Relaxed surfaces of Ta3AlC2 (P63/mmc)

Miller indices refer to the conventional cell with roughly a = 3.1 Å, c = 19.1 Å. A slab's termination, or an adsorbate's site, needn't be the most stable one. Unless it was free, the lattice is the bulk crystal's, which may come from another functional.

A (0001) slab with F added as an adsorbate (Al8C16FTa24), relaxed in r2SCAN with the first 24 atoms held:
49
Lattice="6.1758 0 0 -3.0879 5.3484 0 0 0 31.8662" pbc="T T F"
Ta 1.544 0.891 6.248
Ta 4.632 0.891 6.248
Ta 0 3.566 6.248
Ta 3.088 3.566 6.248
C 0 1.783 7.442
C 3.088 1.783 7.442
C -1.544 4.457 7.442
C 1.544 4.457 7.442
Ta 0 0 8.755
Ta 3.088 0 8.755
Ta -1.544 2.674 8.755
Ta 1.544 2.674 8.755
C 1.544 0.891 10.084
C 4.632 0.891 10.084
C 0 3.566 10.084
C 3.088 3.566 10.084
Ta 0 1.783 11.35
Ta 3.088 1.783 11.35
Ta -1.544 4.457 11.35
Ta 1.544 4.457 11.35
Al 0 0 13.572
Al 3.088 0 13.572
Al -1.544 2.674 13.572
Al 1.544 2.674 13.572
Ta -0.001 1.788 15.804
Ta 3.087 1.786 15.804
Ta -1.544 4.46 15.804
Ta 1.542 4.46 15.804
C 1.541 0.894 17.066
C 4.632 0.894 17.066
C -0.001 3.569 17.067
C 3.087 3.571 17.066
Ta -0.001 0.004 18.368
Ta 3.086 0.002 18.372
Ta -1.543 2.68 18.372
Ta 1.541 2.679 18.373
C -0.002 1.804 19.691
C 3.087 1.787 19.676
C -1.53 4.453 19.691
C 1.528 4.453 19.691
Ta 1.539 0.894 20.943
Ta 4.634 0.894 20.941
Ta 3.087 3.574 20.943
Ta -0.002 3.57 21.007
Al -0.004 0.01 23.1
Al 3.085 0.194 23.141
Al 1.703 2.588 23.14
Al 4.468 2.587 23.14
F -3.08 5.337 24.771

A (0001) slab with F added as an adsorbate (Al8C16FTa24), relaxed in r2SCAN with the first 24 atoms held:
49
Lattice="6.1758 0 0 -3.0879 5.3484 0 0 0 31.8662" pbc="T T F"
Al 0 0 6.2
Al 3.088 0 6.2
Al -1.544 2.674 6.2
Al 1.544 2.674 6.2
Ta 1.544 0.891 8.417
Ta 4.632 0.891 8.417
Ta 0 3.566 8.417
Ta 3.088 3.566 8.417
C 0 1.783 9.681
C 3.088 1.783 9.681
C -1.544 4.457 9.681
C 1.544 4.457 9.681
Ta 0 0 10.997
Ta 3.088 0 10.997
Ta -1.544 2.674 10.997
Ta 1.544 2.674 10.997
C 1.544 0.891 12.306
C 4.632 0.891 12.306
C 0 3.566 12.306
C 3.088 3.566 12.306
Ta 0 1.783 13.572
Ta 3.088 1.783 13.572
Ta -1.544 4.457 13.572
Ta 1.544 4.457 13.572
Al -1.545 2.676 15.805
Al 1.543 2.674 15.804
Al -3.086 5.347 15.805
Al -0.003 5.347 15.805
Ta -0.001 1.782 18.011
Ta 3.086 1.782 18.011
Ta -1.545 4.456 18.022
Ta 1.543 4.456 18.011
C 1.543 0.89 19.282
C 4.631 0.891 19.276
C -0.002 3.565 19.282
C 3.087 3.565 19.282
Ta 3.096 0.005 20.604
Ta 6.165 0.005 20.604
Ta 1.543 2.673 20.59
Ta 4.63 2.663 20.604
C -0.002 1.782 21.922
C 3.087 1.782 21.922
C -1.545 4.456 21.898
C 1.542 4.457 21.922
Ta 1.542 0.902 23.141
Ta 4.63 0.891 23.12
Ta 0.008 3.559 23.141
Ta 3.077 3.559 23.141
F -1.545 4.456 24.513
